Relaxed structures from a DFT study of these cases:
- H2 adsorbed on amorphous SiO2 with 4.1 OH per nm², carrying the product of O-H* + RuCp2 → O-Ru(C5H5)* + CpH
- the reaction Ru(C5H5)* + H2 → RuH(C5H5)* + H* (with that H on an atom that held the fragment) on amorphous SiO2 with 4.1 OH per nm², carrying the product of O-H* + RuCp2 → O-Ru(C5H5)* + CpH
- the reaction Ru(C5H5)* + H2 → RuH* + CpH on amorphous SiO2 with 4.1 OH per nm², carrying the product of O-H* + RuCp2 → O-Ru(C5H5)* + CpH

They can include metastable forms and reference structures, such as a clean host or a free molecule. Learned potentials proposed many of the starting structures, and made any amorphous part.

A slab (H12O60RuSi29), relaxed in r2SCAN+rVV10 with the first 34 atoms held:
102
Lattice="12.0481 0 0 -0.1842 12.0409 0 0 0 27.5" pbc="T T F"
H 6.495 8.504 6
H 1.397 2.37 6.221
H 5.891 4.253 6.189
H 11.44 11.547 6.236
O 0.269 11.59 6.618
O 0.771 2.226 6.933
O 8.161 3.645 7.092
H 10.634 4.226 7.212
Si 6.606 3.958 7.436
Si 6.571 8.685 7.449
Si 0.771 0.764 7.654
O 7.192 10.182 7.744
H 2.94 4.14 7.884
Si 9.444 3.98 8.027
O 5.941 2.668 8.148
O 7.549 7.546 8.092
O 5.076 8.57 8.086
O 2.237 0.405 8.21
O 6.488 5.182 8.481
O 9.145 0.083 8.704
O 11.695 0.874 8.784
O 9.067 5.368 8.81
O 3.884 10.753 8.875
O 9.703 2.679 8.951
Si 7.654 6.183 8.968
Si 7.948 10.878 9
Si 3.326 0.06 9.346
Si 10.2 1.178 9.301
Si 4.285 9.267 9.312
O 8.806 9.659 9.647
O 2.968 8.441 9.835
O 6.863 11.426 10.101
O 5.329 9.28 10.562
O 2.308 11.819 10.685
Si 3.008 4.293 9.331
O 3.004 5.89 9.462
O 4.472 1.165 9.662
Si 5.364 2.519 9.67
O 4.378 3.747 9.988
O 1.801 3.59 10.159
O 7.324 6.412 10.538
Si 2.849 7.02 10.573
O 6.527 2.646 10.808
O 10.35 1.086 10.901
Si 9.199 9.478 11.215
O 1.408 6.786 11.284
O 10.694 9.977 11.494
O 11.731 3.256 11.571
O 4.133 7.03 11.578
Si 1.297 3.3 11.674
O 8.999 7.964 11.715
Si 7.108 11.497 11.708
O 9.053 3.181 11.78
Si 10.45 2.342 11.926
Si 4.958 8.404 11.911
O 7.958 0.876 12.016
Si 7.611 2.447 12.004
Si 7.654 7.09 11.96
Si 2.012 0.276 12.141
O 8.189 10.375 12.102
O 1.956 1.909 12.224
O 0.338 11.77 12.352
O 6.406 8.002 12.481
O 1.688 4.563 12.651
Si 1.174 6.113 12.745
O 5.869 11.342 12.739
Si 11.458 10.542 12.798
O 3.973 9.258 12.857
O 7.936 6.073 13.184
O 11.705 6.144 13.338
O 0.271 9.282 13.332
O 2.754 11.613 13.272
O 10.709 1.788 13.413
O 7.147 2.769 13.524
O 1.974 7.139 13.732
O 10.429 11.178 13.893
Si 3.365 10.273 13.964
Si 1.183 8.429 14.371
Si 5.932 11.331 14.394
Si 10.304 0.636 14.474
O 8.724 0.808 14.744
Si 8.191 6.558 14.727
H 8.015 10.609 14.74
Si 11.2 6.568 14.847
O 9.701 7.138 14.794
Si 7.448 1.84 14.88
O 2.291 9.475 14.891
O 7.11 10.323 14.906
O 4.559 10.706 14.942
O 6.207 0.79 14.954
H 7.07 8.522 15.096
O 7.104 7.571 15.303
O 0.147 7.737 15.418
O 8.079 5.268 15.736
O 11.167 0.798 15.831
Ru 6.303 4.278 15.839
O 11.13 5.263 15.812
H 8.763 4.59 15.872
H 11.929 4.782 16.032
O 7.63 2.795 16.125
H 10.754 1.251 16.569
H 6.086 4.604 17.342

A slab (H12O60RuSi29), relaxed in r2SCAN+rVV10 with the first 34 atoms held:
102
Lattice="12.0481 0 0 -0.1842 12.0409 0 0 0 27.5" pbc="T T F"
H 6.495 8.504 6
H 1.397 2.37 6.221
H 5.891 4.253 6.189
H 11.44 11.547 6.236
O 0.269 11.59 6.618
O 0.771 2.226 6.933
O 8.161 3.645 7.092
H 10.634 4.226 7.212
Si 6.606 3.958 7.436
Si 6.571 8.685 7.449
Si 0.771 0.764 7.654
O 7.192 10.182 7.744
H 2.94 4.14 7.884
Si 9.444 3.98 8.027
O 5.941 2.668 8.148
O 7.549 7.546 8.092
O 5.076 8.57 8.086
O 2.237 0.405 8.21
O 6.488 5.182 8.481
O 9.145 0.083 8.704
O 11.695 0.874 8.784
O 9.067 5.368 8.81
O 3.884 10.753 8.875
O 9.703 2.679 8.951
Si 7.654 6.183 8.968
Si 7.948 10.878 9
Si 3.326 0.06 9.346
Si 10.2 1.178 9.301
Si 4.285 9.267 9.312
O 8.806 9.659 9.647
O 2.968 8.441 9.835
O 6.863 11.426 10.101
O 5.329 9.28 10.562
O 2.308 11.819 10.685
Si 3.007 4.293 9.331
O 3.003 5.889 9.46
O 4.472 1.165 9.662
Si 5.365 2.518 9.671
O 4.378 3.747 9.987
O 1.801 3.589 10.16
O 7.326 6.411 10.539
Si 2.85 7.019 10.572
O 6.525 2.645 10.813
O 10.347 1.085 10.901
Si 9.201 9.478 11.215
O 1.408 6.785 11.282
O 10.696 9.977 11.493
O 11.729 3.255 11.57
O 4.135 7.027 11.575
Si 1.296 3.299 11.674
O 9.001 7.965 11.713
Si 7.107 11.493 11.707
O 9.049 3.178 11.784
Si 10.448 2.341 11.927
Si 4.957 8.402 11.909
O 7.952 0.873 12.025
Si 7.607 2.445 12.011
Si 7.655 7.091 11.961
Si 2.014 0.275 12.142
O 8.193 10.376 12.101
O 1.955 1.908 12.225
O 0.341 11.768 12.356
O 6.406 8.003 12.479
O 1.686 4.563 12.651
Si 1.173 6.113 12.744
O 5.866 11.328 12.732
Si 11.457 10.541 12.8
O 3.966 9.253 12.852
O 7.938 6.081 13.19
O 11.705 6.146 13.336
O 0.267 9.279 13.335
O 2.759 11.613 13.272
O 10.709 1.787 13.414
O 7.147 2.768 13.534
O 1.975 7.139 13.729
O 10.426 11.178 13.892
Si 3.365 10.268 13.962
Si 1.183 8.427 14.372
Si 5.933 11.318 14.387
Si 10.305 0.636 14.476
Si 8.196 6.58 14.73
H 8.023 10.608 14.73
O 8.727 0.814 14.754
Si 11.197 6.574 14.844
O 9.707 7.161 14.786
O 6.203 0.777 14.941
Si 7.44 1.831 14.886
O 2.289 9.475 14.889
O 7.119 10.32 14.898
O 4.564 10.69 14.938
H 7.075 8.545 15.094
O 7.104 7.592 15.296
O 0.153 7.732 15.421
O 8.064 5.302 15.745
O 11.175 0.794 15.829
H 8.731 4.602 15.832
O 11.117 5.268 15.806
Ru 6.23 4.242 15.9
H 11.912 4.771 16.008
O 7.591 2.773 16.145
H 10.775 1.258 16.566
H 5.968 4.544 17.403

A slab (H12O60RuSi29), relaxed in r2SCAN+rVV10 with the first 34 atoms held:
102
Lattice="12.0481 0 0 -0.1842 12.0409 0 0 0 27.5" pbc="T T F"
H 6.495 8.504 6
H 1.397 2.37 6.221
H 5.891 4.253 6.189
H 11.44 11.547 6.236
O 0.269 11.59 6.618
O 0.771 2.226 6.933
O 8.161 3.645 7.092
H 10.634 4.226 7.212
Si 6.606 3.958 7.436
Si 6.571 8.685 7.449
Si 0.771 0.764 7.654
O 7.192 10.182 7.744
H 2.94 4.14 7.884
Si 9.444 3.98 8.027
O 5.941 2.668 8.148
O 7.549 7.546 8.092
O 5.076 8.57 8.086
O 2.237 0.405 8.21
O 6.488 5.182 8.481
O 9.145 0.083 8.704
O 11.695 0.874 8.784
O 9.067 5.368 8.81
O 3.884 10.753 8.875
O 9.703 2.679 8.951
Si 7.654 6.183 8.968
Si 7.948 10.878 9
Si 3.326 0.06 9.346
Si 10.2 1.178 9.301
Si 4.285 9.267 9.312
O 8.806 9.659 9.647
O 2.968 8.441 9.835
O 6.863 11.426 10.101
O 5.329 9.28 10.562
O 2.308 11.819 10.685
Si 3.016 4.291 9.332
O 3.001 5.886 9.48
O 4.472 1.168 9.665
Si 5.371 2.518 9.672
O 4.389 3.752 9.986
O 1.818 3.569 10.155
O 7.321 6.407 10.538
Si 2.842 7.025 10.582
O 6.536 2.657 10.808
O 10.379 1.087 10.895
Si 9.188 9.472 11.218
O 1.399 6.784 11.295
O 10.693 9.936 11.5
O 11.739 3.276 11.554
O 4.113 7.05 11.601
Si 1.303 3.285 11.666
O 8.993 7.956 11.718
Si 7.119 11.517 11.712
O 9.082 3.193 11.761
O 8.012 0.887 11.95
Si 10.473 2.345 11.916
Si 4.956 8.417 11.918
Si 7.645 2.45 11.98
Si 7.643 7.091 11.958
Si 2.002 0.258 12.141
O 8.175 10.369 12.102
O 1.933 1.89 12.229
O 0.344 11.715 12.332
O 6.405 8.013 12.469
O 1.705 4.546 12.645
Si 1.18 6.086 12.745
Si 11.467 10.495 12.8
O 5.896 11.453 12.78
O 4.014 9.287 12.89
O 7.899 6.091 13.2
O 11.702 6.075 13.348
O 2.736 11.605 13.281
O 10.761 1.771 13.388
O 0.264 9.227 13.355
O 7.203 2.75 13.508
O 1.971 7.101 13.746
O 10.46 11.135 13.897
Si 3.374 10.289 13.99
Si 1.191 8.39 14.392
Si 5.937 11.44 14.44
Si 10.373 0.61 14.452
O 8.769 0.75 14.648
Si 8.102 6.614 14.74
Si 7.58 1.858 14.85
Si 11.169 6.522 14.826
O 9.673 7.045 14.87
O 2.305 9.444 14.896
O 7.114 10.431 14.946
H 7.998 10.818 14.916
H 7.167 8.728 15.015
O 4.549 10.809 14.955
O 6.286 0.884 15.055
O 7.137 7.775 15.225
O 0.144 7.647 15.423
H 7.227 4.668 15.569
O 11.214 0.759 15.808
H 11.916 4.57 15.809
O 11.127 5.126 15.78
O 7.861 5.375 15.766
O 7.944 2.856 16.036
H 10.991 1.576 16.305
Ru 9.488 3.978 16.413
H 10.538 2.904 16.939

A slab (H12O60RuSi29, net moment 2 μB), relaxed in r2SCAN+rVV10 with the first 34 atoms held:
102
Lattice="12.0481 0 0 -0.1842 12.0409 0 0 0 27.5" pbc="T T F"
H 6.495 8.504 6
H 1.397 2.37 6.221
H 5.891 4.253 6.189
H 11.44 11.547 6.236
O 0.269 11.59 6.618
O 0.771 2.226 6.933
O 8.161 3.645 7.092
H 10.634 4.226 7.212
Si 6.606 3.958 7.436
Si 6.571 8.685 7.449
Si 0.771 0.764 7.654
O 7.192 10.182 7.744
H 2.94 4.14 7.884
Si 9.444 3.98 8.027
O 5.941 2.668 8.148
O 7.549 7.546 8.092
O 5.076 8.57 8.086
O 2.237 0.405 8.21
O 6.488 5.182 8.481
O 9.145 0.083 8.704
O 11.695 0.874 8.784
O 9.067 5.368 8.81
O 3.884 10.753 8.875
O 9.703 2.679 8.951
Si 7.654 6.183 8.968
Si 7.948 10.878 9
Si 3.326 0.06 9.346
Si 10.2 1.178 9.301
Si 4.285 9.267 9.312
O 8.806 9.659 9.647
O 2.968 8.441 9.835
O 6.863 11.426 10.101
O 5.329 9.28 10.562
O 2.308 11.819 10.685
Si 3.009 4.292 9.334
O 2.995 5.887 9.484
O 4.472 1.167 9.664
Si 5.37 2.518 9.673
O 4.382 3.749 9.986
O 1.805 3.581 10.161
O 7.321 6.414 10.537
Si 2.844 7.026 10.586
O 6.531 2.653 10.814
O 10.379 1.093 10.897
Si 9.202 9.474 11.212
O 1.406 6.794 11.312
O 10.712 9.938 11.467
O 11.735 3.275 11.583
O 4.122 7.048 11.598
Si 1.301 3.296 11.675
O 9.003 7.959 11.716
Si 7.126 11.509 11.711
O 9.072 3.188 11.78
Si 10.464 2.341 11.93
Si 4.959 8.417 11.917
O 8.011 0.88 11.95
Si 7.633 2.441 11.995
Si 7.649 7.099 11.954
Si 2.01 0.271 12.14
O 8.193 10.37 12.098
O 1.944 1.902 12.227
O 0.347 11.737 12.337
O 6.41 8.016 12.474
O 1.706 4.555 12.654
Si 1.189 6.097 12.764
Si 11.481 10.497 12.77
O 5.907 11.421 12.779
O 4.004 9.286 12.878
O 7.917 6.092 13.189
O 0.3 9.238 13.305
O 2.754 11.622 13.275
O 10.741 1.76 13.405
O 11.719 6.1 13.382
O 7.181 2.721 13.521
O 1.986 7.113 13.764
O 10.446 11.107 13.861
Si 3.382 10.299 13.978
Si 10.354 0.57 14.441
Si 1.207 8.422 14.375
Si 5.95 11.4 14.439
O 8.757 0.724 14.657
Si 8.135 6.591 14.729
Si 7.556 1.833 14.875
Si 11.206 6.569 14.863
O 9.691 7.052 14.871
O 2.308 9.476 14.891
O 7.115 10.373 14.943
H 8.005 10.742 14.904
O 4.56 10.777 14.953
O 6.275 0.839 15.056
H 7.132 8.653 15.055
O 7.13 7.698 15.261
O 0.151 7.734 15.423
H 7.256 4.651 15.67
O 7.977 5.303 15.721
O 11.219 0.673 15.79
O 11.232 5.254 15.893
O 7.887 2.797 16.085
Ru 9.57 3.889 16.141
H 0.028 4.842 16.103
H 11.043 1.479 16.314
H 10.609 2.882 16.854

A slab (C5H16O60RuSi29), relaxed in r2SCAN+rVV10 with the first 34 atoms held:
111
Lattice="12.0481 0 0 -0.1842 12.0409 0 0 0 27.5" pbc="T T F"
H 6.495 8.504 6
H 1.397 2.37 6.221
H 5.891 4.253 6.189
H 11.44 11.547 6.236
O 0.269 11.59 6.618
O 0.771 2.226 6.933
O 8.161 3.645 7.092
H 10.634 4.226 7.212
Si 6.606 3.958 7.436
Si 6.571 8.685 7.449
Si 0.771 0.764 7.654
O 7.192 10.182 7.744
H 2.94 4.14 7.884
Si 9.444 3.98 8.027
O 5.941 2.668 8.148
O 7.549 7.546 8.092
O 5.076 8.57 8.086
O 2.237 0.405 8.21
O 6.488 5.182 8.481
O 9.145 0.083 8.704
O 11.695 0.874 8.784
O 9.067 5.368 8.81
O 3.884 10.753 8.875
O 9.703 2.679 8.951
Si 7.654 6.183 8.968
Si 7.948 10.878 9
Si 3.326 0.06 9.346
Si 10.2 1.178 9.301
Si 4.285 9.267 9.312
O 8.806 9.659 9.647
O 2.968 8.441 9.835
O 6.863 11.426 10.101
O 5.329 9.28 10.562
O 2.308 11.819 10.685
Si 3.034 4.29 9.323
O 3.063 5.888 9.437
O 4.47 1.161 9.656
Si 5.369 2.504 9.662
O 4.394 3.738 10.001
O 1.816 3.588 10.129
Si 2.853 7.011 10.545
O 7.348 6.407 10.552
O 6.556 2.598 10.764
O 10.36 1.1 10.903
O 1.387 6.754 11.192
Si 9.172 9.488 11.225
O 11.747 3.276 11.533
O 10.636 10.055 11.527
Si 1.314 3.309 11.646
O 4.115 7.03 11.58
O 9.053 3.188 11.739
O 9.015 7.967 11.727
Si 7.086 11.497 11.715
Si 10.462 2.375 11.905
Si 4.957 8.398 11.91
O 7.986 0.854 12.043
Si 7.628 2.426 11.969
Si 7.677 7.085 11.98
Si 1.991 0.284 12.132
O 8.104 10.319 12.102
O 1.969 1.921 12.207
O 0.304 11.825 12.358
O 6.392 7.953 12.495
O 1.723 4.58 12.599
Si 1.162 6.116 12.669
O 5.821 11.382 12.72
Si 11.362 10.657 12.84
O 3.993 9.252 12.876
H 4.8 4.822 13.06
O 8.002 6.085 13.215
O 11.7 6.075 13.273
O 2.723 11.604 13.259
O 10.71 1.893 13.418
O 7.091 2.815 13.433
O 0.133 9.396 13.437
O 1.891 7.232 13.61
O 10.311 11.341 13.878
Si 3.348 10.274 13.96
C 4.425 4.739 14.07
H 4.089 2.523 14.311
Si 1.096 8.465 14.347
Si 5.909 11.398 14.381
Si 10.22 0.79 14.502
H 7.374 9.703 14.568
C 4.04 3.516 14.731
Si 8.301 6.416 14.776
H 4.426 6.867 14.793
O 6.142 0.866 14.92
O 8.701 1.161 14.877
Si 7.298 2.004 14.861
Si 11.451 6.286 14.889
O 2.259 9.466 14.865
O 7.193 10.589 14.912
O 4.529 10.754 14.931
C 4.221 5.825 14.985
O 9.868 6.336 15.113
O 7.73 7.91 15.081
O 0.106 7.684 15.38
H 11.983 4.188 15.51
Ru 5.64 4.433 15.72
O 0.098 5.105 15.746
O 11.159 0.961 15.817
O 7.579 5.391 15.815
H 7.894 4.428 15.945
O 7.203 3.052 16.049
H 7.79 8.213 15.992
C 3.644 3.846 16.059
C 3.764 5.274 16.215
H 10.713 1.069 16.658
H 3.331 3.149 16.821
H 3.562 5.828 17.12
